Relaxed point defects in CuLi3Ga2Al2Ge8N16 (P1)

Each is one defect in a periodic cell, named by the atoms that it adds and removes. Nearby atoms may have rearranged, and its site needn't be the most stable one. Unless it was free, the lattice is the bulk crystal's, which may come from another functional.

Ge in place of one N atom (Al4Cu2Ga4Ge17Li6N31, charge +4, atomic moments summing to 0.8 μB), loosely relaxed in r2SCAN:
64
Lattice="6.3116 -7.4396 0.0003 -6.3236 0.4203 -7.4243 6.3237 0.4209 -7.4244" pbc="T T T"
Al 1.648 -0.505 -13.691
N 1.723 -2.252 -13.011
Ge 6.376 -5.621 -12.475
N 4.867 -6.673 -12.347
N 7.846 -6.712 -12.274
Ge 3.124 -2.492 -11.898
N 6.327 -4.276 -11.076
N 3.27 -4.101 -10.987
Ga -1.52 -0.16 -10.657
N 3.182 -1.11 -10.595
Ge 1.6 -0.105 -10.604
N 0.098 -1.187 -10.347
Li 4.634 -2.193 -10.17
Ga 1.633 -4.474 -9.961
Ge 4.781 -4.545 -9.959
Ga 7.994 -4.467 -9.984
N 1.73 -6.289 -9.267
N 4.741 -6.243 -9.259
N 8.035 -6.244 -9.26
Ge 0.06 -2.1 -8.739
N -1.441 -3.161 -8.585
N 4.915 -3.194 -8.624
N 7.912 -3.177 -8.559
Ge 6.446 -2.094 -8.639
Li 3.112 -2.043 -8.623
N 1.553 -3.179 -8.518
Ge 3.226 -6.468 -8.162
Ge 9.533 -6.347 -8.146
Cu 6.413 -6.429 -8.008
N 0.04 -0.951 -7.257
N 6.372 -0.868 -7.261
N -3.102 -0.661 -7.282
N 3.225 -0.569 -7.294
N 3.259 -5.075 -6.939
N 9.536 -5 -6.856
Ge 1.713 -4.064 -6.898
Al -1.526 -4.018 -6.94
Al 4.799 -4.022 -6.938
Ge 7.973 -4.003 -6.893
N 0.08 -4.986 -6.584
N 6.392 -4.974 -6.598
Al 1.612 -0.565 -6.419
Ge -1.548 -0.901 -6.295
Ge 4.77 -0.916 -6.288
N 4.615 -2.663 -5.645
N -1.576 -2.68 -5.498
Li 3.19 -5.996 -5.112
N 4.875 -7.058 -4.961
Li 9.543 -5.964 -5.042
Ge 6.345 -5.926 -5.004
N 7.814 -7.079 -4.851
Ge 3.177 -2.955 -4.527
Ge 0.175 -2.89 -4.548
Li 6.351 -2.942 -4.474
N 6.34 -4.756 -3.572
N 3.241 -4.576 -3.639
N 3.126 -1.585 -3.25
Ge 1.629 -0.502 -3.217
Ga -1.606 -0.317 -3.225
N 0.008 -1.601 -2.923
Ge 4.784 -4.788 -2.567
N 4.692 -6.506 -1.808
Li 3.222 -2.481 -1.376
Cu 6.369 -6.828 -0.666

Ge in place of one N atom (Al4Cu2Ga4Ge17Li6N31, charge +2, atomic moments summing to 0.9 μB), loosely relaxed in r2SCAN:
64
Lattice="6.3116 -7.4396 0.0003 -6.3236 0.4203 -7.4243 6.3237 0.4209 -7.4244" pbc="T T T"
Al 1.605 -0.511 -13.67
N 1.656 -2.249 -12.969
Ge 6.329 -5.612 -12.474
N 4.827 -6.671 -12.304
N 7.813 -6.699 -12.269
Ge 3.107 -2.463 -11.886
Li 5.466 -2.415 -11.219
N 6.378 -4.231 -11.136
N 3.269 -4.105 -11.033
N 3.171 -1.119 -10.583
Ga -1.491 -0.086 -10.579
Ge 1.605 -0.098 -10.603
N 0.093 -1.168 -10.338
Ga 1.653 -4.452 -10
Ga 7.985 -4.45 -9.97
Ge 4.776 -4.437 -9.97
N 1.745 -6.237 -9.252
N 8.008 -6.242 -9.252
N 4.743 -6.132 -9.243
Ge 0.045 -2.08 -8.724
Li 3.176 -2.051 -8.747
Ge 6.374 -2.06 -8.663
N 1.533 -3.182 -8.558
N 4.877 -3.16 -8.611
N -1.431 -3.178 -8.537
N 7.849 -3.159 -8.533
Ge 3.235 -6.432 -8.149
Ge 9.471 -6.382 -8.106
Cu 6.386 -6.359 -7.989
N -0.051 -0.829 -7.328
N -3.146 -0.612 -7.253
N 6.299 -0.917 -7.193
N 3.138 -0.598 -7.244
Ge 1.54 -4.168 -6.983
N 3.176 -5.055 -6.914
N 9.459 -5.001 -6.858
Al -1.595 -4.02 -6.89
Al 4.704 -3.981 -6.898
Ge 7.9 -3.985 -6.867
N -0.069 -5.195 -6.72
N 6.312 -4.942 -6.547
Ge -1.588 -0.936 -6.267
Al 1.5 -0.627 -6.348
Ge 4.686 -0.941 -6.219
N -1.701 -2.68 -5.564
N 4.523 -2.668 -5.557
Li 3.18 -5.978 -5.061
Ge 1.086 -2.835 -5.109
Li 9.518 -5.955 -5.049
Ge 6.308 -5.941 -4.971
N 4.855 -7.092 -4.914
N 7.828 -7.021 -4.826
Li 6.297 -2.947 -4.451
Ge 3.224 -2.95 -4.233
N 6.325 -4.776 -3.536
N 3.333 -4.633 -3.487
Ge 1.662 -0.493 -3.188
Ga -1.576 -0.424 -3.171
N 3.22 -1.507 -3.034
N 0.08 -1.471 -2.817
Ge 4.828 -4.87 -2.458
N 4.664 -6.589 -1.74
Li 3.208 -2.48 -1.273
Cu 6.35 -6.972 -0.733

Ge in place of one Li atom (Al4Cu2Ga4Ge17Li5N32, charge +3), relaxed in r2SCAN:
64
Lattice="6.3116 -7.4396 0.0003 -6.3236 0.4203 -7.4243 6.3237 0.4209 -7.4244" pbc="T T T"
Al 1.581 -0.47 -13.704
N 1.574 -2.29 -12.874
Ge 6.314 -5.557 -12.405
N 4.828 -6.671 -12.318
N 7.771 -6.718 -12.27
Ge 3.201 -2.48 -11.802
N 6.279 -4.368 -10.977
N 3.201 -4.138 -11.002
Ge 1.626 -0.059 -10.605
Ga -1.631 -0.036 -10.589
N 3.13 -1.122 -10.547
N 0.036 -1.244 -10.408
Ga 1.628 -4.472 -9.924
Ga 7.889 -4.463 -9.949
Ge 4.74 -4.444 -9.947
N 1.645 -6.25 -9.237
N 7.989 -6.27 -9.222
N 4.627 -6.165 -9.201
Ge -0.005 -2.114 -8.668
Li 3.167 -2.062 -8.738
Ge 6.318 -2.082 -8.72
N -1.5 -3.187 -8.57
N 4.836 -3.187 -8.565
N 1.498 -3.166 -8.524
N 7.824 -3.159 -8.515
Ge 3.128 -6.407 -8.104
Ge 9.488 -6.416 -8.109
Cu -0.004 -6.395 -7.981
Cu 6.315 -6.426 -8.023
N -0.014 -0.91 -7.26
N 6.318 -0.914 -7.254
N -3.172 -0.617 -7.252
N 3.181 -0.625 -7.25
N 3.142 -5.011 -6.856
N 9.464 -5.019 -6.856
Al -1.599 -4.006 -6.875
Ge 1.585 -3.997 -6.851
Al 4.723 -4.037 -6.923
Ge 7.901 -4.041 -6.906
N 0 -4.963 -6.539
N 6.318 -4.968 -6.541
Ge -1.611 -0.931 -6.268
Al 1.596 -0.939 -6.258
Ge 4.748 -0.868 -6.283
N -1.759 -2.659 -5.576
N 1.742 -2.668 -5.549
N 4.739 -2.684 -5.465
Li 3.142 -5.999 -5.059
Ge 6.316 -6.048 -5.042
Li 9.467 -5.998 -5.047
N 4.814 -7.095 -4.898
N 7.786 -7.133 -4.836
Li -0.009 -2.95 -4.47
Ge 3.124 -2.902 -4.376
Ge 6.312 -2.945 -4.431
N 6.273 -4.676 -3.624
N 3.19 -4.564 -3.581
Ga -1.554 -0.515 -3.165
Ge 1.555 -0.529 -3.16
N 3.122 -1.541 -3.123
N 0.036 -1.593 -2.907
Ge 4.677 -4.863 -2.499
N 4.652 -6.576 -1.804
Li 3.157 -2.47 -1.31

Ge in place of one Li atom (Al4Cu2Ga4Ge17Li5N32, charge +1), loosely relaxed in r2SCAN:
64
Lattice="6.3116 -7.4396 0.0003 -6.3236 0.4203 -7.4243 6.3237 0.4209 -7.4244" pbc="T T T"
Al 1.588 -0.437 -13.705
N 1.638 -2.191 -12.935
Ge 6.314 -5.529 -12.41
N 7.786 -6.664 -12.275
N 4.816 -6.625 -12.334
Ge 3.172 -2.448 -11.818
N 6.281 -4.334 -10.982
N 3.184 -4.108 -10.991
N 3.119 -1.086 -10.554
Ga -1.618 0.008 -10.589
Ge 1.614 0 -10.59
N 0.041 -1.033 -10.316
Ge 4.736 -4.403 -9.951
Ga 7.911 -4.409 -9.958
Ga 1.603 -4.522 -9.913
N 1.72 -6.292 -9.166
N 7.964 -6.191 -9.216
N 4.652 -6.114 -9.198
Li 3.161 -2.041 -8.758
Ge 0.001 -2.075 -8.709
Ge 6.323 -2.044 -8.713
N -1.474 -3.194 -8.592
N 4.845 -3.158 -8.566
N 1.498 -3.16 -8.539
N 7.819 -3.132 -8.51
Ge 3.191 -6.406 -8.075
Ge 9.41 -6.391 -8.068
Cu -0.009 -6.389 -7.996
Cu 6.318 -6.395 -7.977
N -0.013 -0.912 -7.255
N -3.151 -0.627 -7.259
N 3.141 -0.617 -7.265
N 6.313 -0.883 -7.249
Al -1.598 -4.005 -6.892
Ge 1.587 -3.991 -6.862
Al 4.731 -3.983 -6.899
Ge 7.892 -3.975 -6.864
N 3.161 -4.991 -6.846
N 9.442 -4.984 -6.83
N 0.003 -4.957 -6.556
N 6.316 -4.939 -6.482
Ge -1.608 -0.974 -6.266
Al 1.592 -0.98 -6.259
Ge 4.717 -0.841 -6.299
N -1.731 -2.691 -5.559
N 4.656 -2.588 -5.563
N 1.709 -2.696 -5.529
Li 3.166 -5.978 -5.055
Ge 6.322 -6.115 -5.007
Li 9.448 -5.973 -5.04
N 4.793 -7.145 -4.932
N 1.514 0.253 -4.874
Li -0.01 -2.926 -4.45
Ge 3.158 -2.876 -4.402
Ge 6.286 -2.977 -4.348
N 3.226 -4.539 -3.581
N 6.298 -5.399 -3.339
Ge 1.566 -0.493 -3.153
N 3.138 -1.523 -3.13
Ga -1.553 -0.462 -3.144
N 0.039 -1.561 -2.901
Ge 4.731 -4.931 -2.499
N 4.565 -6.612 -1.71
Li 3.174 -2.471 -1.333

Ge in place of one Cu atom (Al4CuGa4Ge17Li6N32, charge +3), relaxed in r2SCAN:
64
Lattice="6.3116 -7.4396 0.0003 -6.3236 0.4203 -7.4243 6.3237 0.4209 -7.4244" pbc="T T T"
Al 1.565 -0.537 -13.672
N 1.666 -2.291 -12.942
Ge 6.308 -5.589 -12.422
N 4.812 -6.681 -12.324
N 7.785 -6.719 -12.259
Ge 3.173 -2.49 -11.853
N 6.285 -4.403 -10.977
N 3.212 -4.144 -10.996
N 3.12 -1.132 -10.561
Ga -1.597 -0.117 -10.634
Ge 1.572 -0.135 -10.629
N 0.026 -1.117 -10.29
Ga 1.581 -4.45 -9.963
Ge 4.741 -4.391 -9.972
Ga 7.917 -4.406 -9.986
N 1.709 -6.243 -9.261
N 7.893 -6.271 -9.143
N 4.728 -6.181 -9.128
Ge 0.001 -2.111 -8.743
Li 3.167 -2.061 -8.745
Ge 6.324 -2.059 -8.708
N -1.483 -3.184 -8.571
N 4.854 -3.194 -8.567
N 1.495 -3.155 -8.513
N 7.812 -3.166 -8.527
Ge 3.089 -6.413 -8.06
Ge 6.311 -6.447 -8.112
Ge 9.524 -6.407 -8.059
Cu 0.003 -6.405 -8.015
N 6.31 -0.895 -7.252
N -0.02 -0.745 -7.315
N 3.165 -0.618 -7.251
N -3.172 -0.626 -7.249
N 3.14 -5.008 -6.854
Al -1.573 -4.006 -6.882
Al 4.693 -3.974 -6.886
Ge 7.954 -3.965 -6.875
N 9.478 -5.008 -6.842
Ge 1.567 -3.998 -6.848
N 6.329 -5.134 -6.693
N 0.002 -4.995 -6.554
Ge 4.738 -0.95 -6.256
Al 1.627 -0.961 -6.224
Ge -1.649 -0.942 -6.222
N -1.676 -2.663 -5.563
N 1.669 -2.68 -5.535
N 4.645 -2.687 -5.545
Li 3.132 -5.996 -5.043
Ge 6.31 -6.04 -4.96
Li 9.469 -6.004 -5.039
N 4.801 -7.095 -4.899
N 7.784 -7.143 -4.847
Li -0.003 -2.953 -4.436
Ge 3.158 -2.903 -4.434
Li 6.309 -2.931 -4.424
N 6.278 -4.79 -3.595
N 3.193 -4.559 -3.584
Ga -1.575 -0.518 -3.16
Ge 1.569 -0.534 -3.168
N 3.121 -1.554 -3.138
N 0.033 -1.575 -2.898
Ge 4.727 -4.855 -2.545
N 4.587 -6.572 -1.817
Li 3.163 -2.481 -1.329

Ge in place of one Cu atom (Al4CuGa4Ge17Li6N32, charge +1), loosely relaxed in r2SCAN:
64
Lattice="6.3116 -7.4396 0.0003 -6.3236 0.4203 -7.4243 6.3237 0.4209 -7.4244" pbc="T T T"
Al 1.576 -0.485 -13.674
N 1.641 -2.21 -12.934
Ge 6.308 -5.545 -12.409
N 7.772 -6.688 -12.252
N 4.815 -6.646 -12.319
Ge 3.099 -2.462 -11.818
N 6.275 -4.349 -10.978
N 3.169 -4.127 -11.009
Ga -1.59 -0.061 -10.602
Ge 1.561 -0.073 -10.588
N 3.098 -1.098 -10.535
N 0.023 -1.086 -10.222
Ga 1.578 -4.494 -9.956
Ga 7.919 -4.367 -9.987
Ge 4.709 -4.348 -9.988
N 1.682 -6.272 -9.233
N 7.958 -6.173 -9.214
N 4.638 -6.077 -9.222
Ge 0.003 -2.175 -8.695
Li 3.143 -2.033 -8.736
Ge 6.321 -2.03 -8.71
N -1.51 -3.231 -8.597
N 4.836 -3.14 -8.575
N 1.528 -3.209 -8.544
N 7.821 -3.114 -8.528
Ge 3.127 -6.385 -8.08
Ge 9.485 -6.378 -8.075
Ge 6.283 -6.462 -8.029
Cu -0.003 -6.368 -7.994
N 6.308 -0.863 -7.253
N -3.145 -0.601 -7.245
N 3.141 -0.593 -7.239
N 0 -1.402 -7.046
N 3.164 -4.987 -6.851
Al -1.582 -3.966 -6.861
Al 4.711 -3.919 -6.878
Ge 7.933 -3.906 -6.854
N 9.46 -4.977 -6.846
Ge 1.586 -3.968 -6.836
N 6.331 -4.909 -6.582
N 0.005 -4.954 -6.543
Ge 4.73 -0.904 -6.255
Ge -1.605 -1.009 -6.221
Al 1.601 -1.019 -6.2
N -1.767 -2.701 -5.483
N 1.747 -2.72 -5.464
N 4.664 -2.626 -5.535
Li 3.149 -5.993 -5.061
Li 9.457 -5.984 -5.055
Ge 6.311 -6 -4.995
N 4.821 -7.102 -4.923
N 7.78 -7.137 -4.857
Li -0.01 -2.932 -4.474
Ge 3.22 -2.9 -4.397
Li 6.309 -2.921 -4.415
N 6.276 -4.805 -3.572
N 3.215 -4.567 -3.587
Ga -1.579 -0.51 -3.176
Ge 1.57 -0.527 -3.173
N 3.138 -1.532 -3.123
N 0.032 -1.568 -2.913
Ge 4.727 -4.896 -2.534
N 4.607 -6.604 -1.794
Li 3.181 -2.458 -1.321

Ge in place of one Ga atom (Al4Cu2Ga3Ge17Li6N32, charge -1), loosely relaxed in r2SCAN:
64
Lattice="6.3116 -7.4396 0.0003 -6.3236 0.4203 -7.4243 6.3237 0.4209 -7.4244" pbc="T T T"
Al 1.584 -0.486 -13.665
N 1.709 -2.224 -12.978
N 7.801 -6.68 -12.253
Ge 6.281 -5.608 -12.336
N -1.489 0.672 -12.137
Ge 3.172 -2.429 -11.856
N 6.269 -4.348 -10.958
N 3.187 -4.083 -11.015
N 3.232 -1.097 -10.558
Ge 1.676 -0.095 -10.594
N 0.392 -1.354 -10.429
Ge -1.537 -0.294 -10.268
Ga 1.566 -4.42 -9.96
Ge 4.707 -4.358 -9.939
Ga 7.899 -4.44 -9.934
N 1.651 -6.226 -9.247
N 8.009 -6.243 -9.224
N 4.607 -6.015 -9.161
Ge 0.006 -2.043 -8.762
Li 3.141 -2.029 -8.735
Ge 6.314 -2.024 -8.689
N -1.46 -3.199 -8.569
N 1.476 -3.185 -8.493
N 4.826 -3.113 -8.548
N 7.812 -3.131 -8.517
Ge 3.123 -6.355 -8.1
Ge 9.486 -6.389 -8.087
Cu -0.003 -6.395 -7.978
Cu 6.304 -6.394 -8.028
N -0.004 -0.878 -7.276
N -3.178 -0.574 -7.256
N 6.295 -0.883 -7.2
N 3.178 -0.583 -7.203
Al -1.585 -3.989 -6.875
Al 4.703 -3.974 -6.886
Ge 7.913 -3.957 -6.857
N 3.118 -4.991 -6.821
N 9.47 -4.996 -6.836
Ge 1.53 -4.01 -6.845
N 6.318 -4.932 -6.564
N -0.044 -5.016 -6.495
Ge -1.596 -0.92 -6.292
Al 1.571 -0.941 -6.259
Ge 4.724 -0.942 -6.165
N 1.633 -2.68 -5.561
N -1.686 -2.643 -5.571
N 4.596 -2.682 -5.519
Li 3.138 -5.981 -5.051
Ge 6.298 -5.974 -5.023
Li 9.48 -6.019 -4.999
N 4.812 -7.074 -4.933
N 7.757 -7.11 -4.866
Li 6.353 -2.996 -4.501
Li -0.023 -2.925 -4.432
Ge 3.087 -2.906 -4.437
N 6.263 -4.808 -3.574
N 3.182 -4.559 -3.578
N 2.912 -1.62 -3.165
Ga -1.543 -0.453 -3.175
Ge 1.514 -0.493 -3.187
N -0.002 -1.544 -2.884
Ge 4.723 -4.847 -2.534
N 4.634 -6.556 -1.782
Li 3.18 -2.438 -1.34

Ge in place of one Al atom (Al3Cu2Ga4Ge17Li6N32, charge -1), loosely relaxed in r2SCAN:
64
Lattice="6.3116 -7.4396 0.0003 -6.3236 0.4203 -7.4243 6.3237 0.4209 -7.4244" pbc="T T T"
Al 1.583 -0.498 -13.66
N 1.717 -2.227 -12.933
Ge 6.3 -5.542 -12.396
N 7.769 -6.693 -12.256
N 4.8 -6.617 -12.31
Ge 3.19 -2.449 -11.826
N 3.211 -4.105 -10.975
N 6.27 -4.364 -10.944
Ga -1.604 -0.074 -10.604
Ge 1.578 -0.071 -10.583
N 3.13 -1.107 -10.532
N 0.031 -1.114 -10.333
Ga 1.573 -4.454 -9.956
Ge 4.726 -4.447 -9.894
Ga 7.908 -4.435 -9.936
N 1.613 -6.263 -9.272
N 4.57 -6.175 -9.202
N 8.009 -6.23 -9.232
Li 3.175 -2.069 -8.694
Ge -0.008 -2.04 -8.734
N -1.478 -3.163 -8.594
Ge 6.304 -2.106 -8.642
N 4.834 -3.246 -8.453
N 1.474 -3.131 -8.543
N 7.845 -3.136 -8.507
Ge 3.055 -6.416 -8.11
Cu 6.252 -6.364 -8.069
Ge 9.491 -6.369 -8.105
N -0.015 -0.896 -7.26
N -3.171 -0.626 -7.255
N 3.156 -0.578 -7.255
N 6.307 -0.885 -7.225
N 2.864 -5.108 -6.851
N 9.601 -4.989 -6.859
Ge 1.486 -3.964 -6.871
Al -1.556 -3.94 -6.886
Ge 8.062 -3.954 -6.844
N 6.734 -5.14 -6.6
Ge 4.773 -4.251 -6.645
N -0.065 -4.965 -6.534
Ge -1.595 -0.908 -6.266
Al 1.578 -0.926 -6.256
Ge 4.715 -0.882 -6.24
N 1.671 -2.66 -5.535
N -1.68 -2.632 -5.543
N 4.648 -2.564 -5.482
Li 3.15 -5.972 -5.059
Ge 6.346 -5.981 -5.012
Li 9.455 -5.967 -5.046
N 4.841 -7.091 -4.896
N 1.468 0.269 -4.818
Li -0.014 -2.94 -4.419
Ge 3.155 -2.876 -4.431
Li 6.335 -2.915 -4.441
N 6.286 -4.773 -3.579
N 3.187 -4.533 -3.582
Ge 1.536 -0.557 -3.162
Ga -1.562 -0.499 -3.162
N 3.108 -1.552 -3.114
N 0.003 -1.618 -2.855
Ge 4.735 -4.846 -2.554
N 4.634 -6.562 -1.815
Li 3.169 -2.46 -1.326
Cu 6.295 -6.803 -0.581

Ge in place of one Ga atom (Al8Cu4Ga7Ge33Li12N64, charge +1), relaxed in r2SCAN:
128
Lattice="6.3117 -7.019 -7.424 6.3356 7.0196 7.424 6.3116 -7.8602 7.4247" pbc="T T T"
Ge 6.321 -6.007 -5.003
N 7.792 -7.128 -4.839
N 6.322 -4.802 -3.526
N 9.468 -4.546 -3.538
Ge 7.882 -7.968 -3.175
N 9.436 -8.974 -3.113
Ge 4.719 -4.86 -2.503
Ge 7.9 -4.886 -2.515
N 8.002 -6.628 -1.818
N 10.949 -6.581 -1.782
Li 9.474 -9.919 -1.309
Li 3.16 -2.476 -1.311
Ge 6.307 -2.482 -1.288
Li 9.488 -2.47 -1.307
N 11.149 -11.043 -1.136
N 4.844 -3.607 -1.131
N 7.805 -3.63 -1.121
N 11.158 -3.602 -1.133
Ge 9.489 -6.814 -0.653
Cu 6.317 -6.816 -0.566
N 12.616 -8.751 0.172
N 9.461 -8.461 0.178
N 6.321 -1.327 0.173
N 12.635 -1.312 0.18
N 3.166 -1.025 0.176
N 9.483 -1.024 0.181
Al 11.036 -11.847 0.552
N 9.473 -5.415 0.583
Al 4.733 -4.409 0.567
Ge 7.903 -4.417 0.603
Al 11.065 -4.399 0.566
N 12.634 -12.82 0.895
N 6.326 -5.399 0.884
N 12.648 -5.388 0.885
Al 7.884 -8.798 1.188
Ge 11.04 -8.791 1.172
Al 1.588 -1.362 1.17
Ge 4.729 -1.355 1.171
Al 7.908 -1.347 1.184
Ge 11.052 -1.349 1.172
N 10.938 -10.517 1.88
N 4.633 -3.077 1.888
N 8.008 -3.086 1.894
N 10.956 -3.071 1.888
Li 9.463 -6.416 2.391
Ge 12.632 -6.41 2.445
Li 3.157 1.015 2.373
Ge 6.321 1.026 2.441
Li 9.478 1.026 2.383
N 11.138 -7.512 2.529
Ge 6.305 -6.42 2.452
N 4.829 -0.075 2.531
N 11.159 -0.064 2.537
N 7.777 -7.551 2.595
N 14.1 -7.549 2.593
N 7.791 -0.107 2.593
Li 12.621 -10.786 2.978
Ge 9.475 -10.74 3.005
Li 6.32 -3.362 2.988
Li 12.641 -3.359 2.993
Ge 3.165 -3.308 3.01
Ge 9.49 -3.305 3.008
N 9.547 2.476 3.849
N 6.273 -5.209 3.87
N 12.598 -5.206 3.873
N 9.518 -4.962 3.851
N 15.842 -4.963 3.854
N 6.274 2.234 3.872
N 9.435 -9.401 4.306
N 15.754 -9.406 4.311
Ge 7.881 -8.374 4.274
Ga 11.053 -8.353 4.268
Ge 14.204 -8.368 4.27
N 9.447 -1.957 4.301
Ga 4.756 -0.927 4.265
Ge 7.893 -0.932 4.27
Ga 11.069 -0.92 4.272
N 12.668 -9.435 4.526
N 6.361 -1.992 4.531
N 12.685 -1.98 4.542
Ge 4.728 -5.278 4.905
Ga 7.901 -5.293 4.901
Ge 11.052 -5.275 4.904
Ga 14.224 -5.292 4.902
Ga 7.915 2.148 4.902
Ge 4.754 2.155 4.927
N 7.988 -7.084 5.63
N 14.31 -7.086 5.628
N 10.953 -6.994 5.643
N 17.276 -6.994 5.647
N 8.005 0.357 5.626
N 10.969 0.445 5.647
Ge 6.321 -2.915 6.143
Li 9.485 -2.894 6.111
Ge 6.336 4.531 6.146
Ge 12.647 -2.917 6.151
N 7.819 -3.999 6.335
N 11.161 -4.02 6.29
N 14.143 -4 6.339
N 7.828 3.439 6.336
Ge 9.469 -7.235 6.751
Ge 15.79 -7.233 6.752
Ge 9.477 0.205 6.76
Cu 6.318 -7.223 6.861
Cu 12.641 -7.229 6.858
Cu 6.336 0.211 6.858
N 12.628 -1.734 7.605
N 9.479 -1.446 7.605
N 9.466 -5.842 8.009
N 15.789 -5.843 8.006
Ge 7.907 -4.816 8.001
Al 11.055 -4.833 7.977
Ge 14.228 -4.82 8.009
N 9.482 1.601 8.008
Ge 7.917 2.621 8.01
N 12.647 -5.811 8.311
Al 7.895 -1.769 8.601
Ge 11.044 -1.776 8.602
N 7.992 -3.504 9.33
N 10.944 -3.511 9.316
N 14.326 -3.509 9.336
N 8.02 3.935 9.335
Li 9.474 0.606 9.812
N 11.145 -0.498 9.96
Li 12.635 -3.78 10.415
Ge 9.468 -3.709 10.425
Ga 11.071 -1.34 11.701
N 12.68 -2.412 11.959

Ge in place of one Al atom (Al7Cu4Ga8Ge33Li12N64, charge +1), relaxed in r2SCAN:
128
Lattice="6.3117 -7.019 -7.424 6.3356 7.0196 7.424 6.3116 -7.8602 7.4247" pbc="T T T"
Ge 6.309 -6.002 -4.971
N 7.779 -7.133 -4.826
N 9.512 -4.548 -3.57
N 6.274 -4.795 -3.545
N 9.437 -8.984 -3.115
Ge 7.883 -7.96 -3.15
Ge 4.727 -4.862 -2.514
Ga 7.897 -4.881 -2.51
N 7.986 -6.673 -1.791
N 10.95 -6.577 -1.78
Li 9.478 -9.917 -1.308
Li 3.162 -2.477 -1.306
Ge 6.321 -2.501 -1.269
Li 9.487 -2.477 -1.301
N 11.159 -11.039 -1.127
N 4.837 -3.609 -1.132
N 7.821 -3.582 -1.083
N 11.162 -3.603 -1.137
Ge 9.466 -6.811 -0.67
Cu 6.317 -6.81 -0.56
N 12.634 -8.751 0.177
N 9.482 -8.464 0.182
N 6.309 -1.316 0.178
N 12.634 -1.313 0.179
N 3.16 -1.026 0.185
N 9.483 -1.024 0.183
Al 11.044 -11.851 0.562
N 9.47 -5.424 0.587
Al 4.734 -4.411 0.562
Ge 7.906 -4.4 0.59
Al 11.052 -4.404 0.554
N 12.637 -12.829 0.897
N 6.325 -5.392 0.89
N 12.648 -5.393 0.882
Al 7.894 -8.795 1.184
Ge 11.023 -8.797 1.194
Al 1.579 -1.356 1.185
Ge 4.728 -1.355 1.177
Al 7.903 -1.358 1.182
Ge 11.052 -1.353 1.175
N 10.95 -10.519 1.89
N 4.63 -3.082 1.885
N 8.007 -3.087 1.913
N 10.957 -3.08 1.884
Ge 6.314 -6.41 2.448
Li 9.466 -6.418 2.389
Ge 12.613 -6.394 2.442
Li 3.153 1.016 2.389
Ge 6.321 1.023 2.446
Li 9.476 1.023 2.387
N 11.149 -7.519 2.541
N 4.828 -0.075 2.534
N 11.149 -0.075 2.536
N 7.778 -7.552 2.595
N 14.106 -7.553 2.598
N 7.791 -0.112 2.592
Li 12.61 -10.816 3.013
Ge 9.475 -10.748 3.015
Li 6.316 -3.361 2.988
Li 12.639 -3.361 2.992
Ge 3.165 -3.305 3.009
Ge 9.491 -3.307 3.007
N 6.279 -5.207 3.879
N 12.608 -5.215 3.877
N 9.528 -4.966 3.853
N 15.847 -4.963 3.859
N 6.284 2.231 3.872
N 9.532 2.473 3.855
N 9.44 -9.4 4.308
N 15.767 -9.397 4.307
Ge 7.884 -8.377 4.273
Ga 11.061 -8.362 4.287
Ge 14.208 -8.392 4.307
N 9.447 -1.964 4.309
Ga 4.743 -0.92 4.269
Ge 7.897 -0.937 4.263
Ga 11.071 -0.927 4.27
N 12.672 -9.439 4.535
N 6.358 -1.989 4.537
N 12.681 -1.995 4.536
Ge 4.732 -5.277 4.909
Ga 7.913 -5.302 4.895
Ge 11.054 -5.281 4.91
Ga 14.234 -5.287 4.911
Ge 4.744 2.16 4.908
Ga 7.91 2.151 4.899
N 7.994 -7.087 5.631
N 14.318 -7.084 5.627
N 7.992 0.352 5.625
N 10.957 -6.996 5.652
N 17.278 -6.989 5.655
N 10.961 0.434 5.65
Ge 6.334 -2.932 6.123
Li 9.496 -2.909 6.099
Ge 12.65 -2.915 6.145
Ge 6.335 4.528 6.149
N 7.832 -4.001 6.339
N 11.168 -4.026 6.292
N 14.146 -3.999 6.344
N 7.831 3.438 6.339
Ge 9.469 0.229 6.742
Ge 9.47 -7.242 6.758
Ge 15.796 -7.234 6.764
Cu 6.323 0.232 6.843
Cu 6.324 -7.226 6.861
Cu 12.646 -7.227 6.863
N 12.629 -1.738 7.605
N 9.474 -1.449 7.605
N 9.468 -5.842 8.013
N 15.793 -5.838 8.01
Ge 7.9 -4.849 7.989
Al 11.061 -4.838 7.978
Ge 14.23 -4.82 8.015
N 9.476 1.593 8.015
Ge 7.917 2.627 8.011
N 12.651 -5.811 8.315
Ge 7.905 -1.782 8.618
Ge 11.074 -1.777 8.623
N 8.002 -3.514 9.339
N 10.945 -3.504 9.307
N 14.333 -3.505 9.336
N 8.016 3.931 9.337
Li 9.495 0.627 9.823
N 11.149 -0.493 9.965
Li 12.643 -3.785 10.415
Ge 9.509 -3.732 10.456
Ga 11.083 -1.332 11.712
N 12.683 -2.414 11.959
